Relaxed surfaces of Bi2SnTe4 (R-3m)

Miller indices refer to the conventional cell with roughly a = 4.4 Å, c = 43.4 Å. A slab's termination, or an adsorbate's site, needn't be the most stable one. Unless it was free, the lattice is the bulk crystal's, which may come from another functional.

A (0001) slab (Bi2SnTe4), relaxed in r2SCAN+rVV10:
7
Lattice="4.4163 0 0 -2.2081 3.8246 0 0 0 25.6479" pbc="T T F"
Te 0 0 7.241
Bi 0 2.55 8.92
Te 2.208 1.275 10.984
Sn 0 0 12.824
Te 0 2.55 14.664
Bi 2.208 1.275 16.728
Te 0 0 18.407
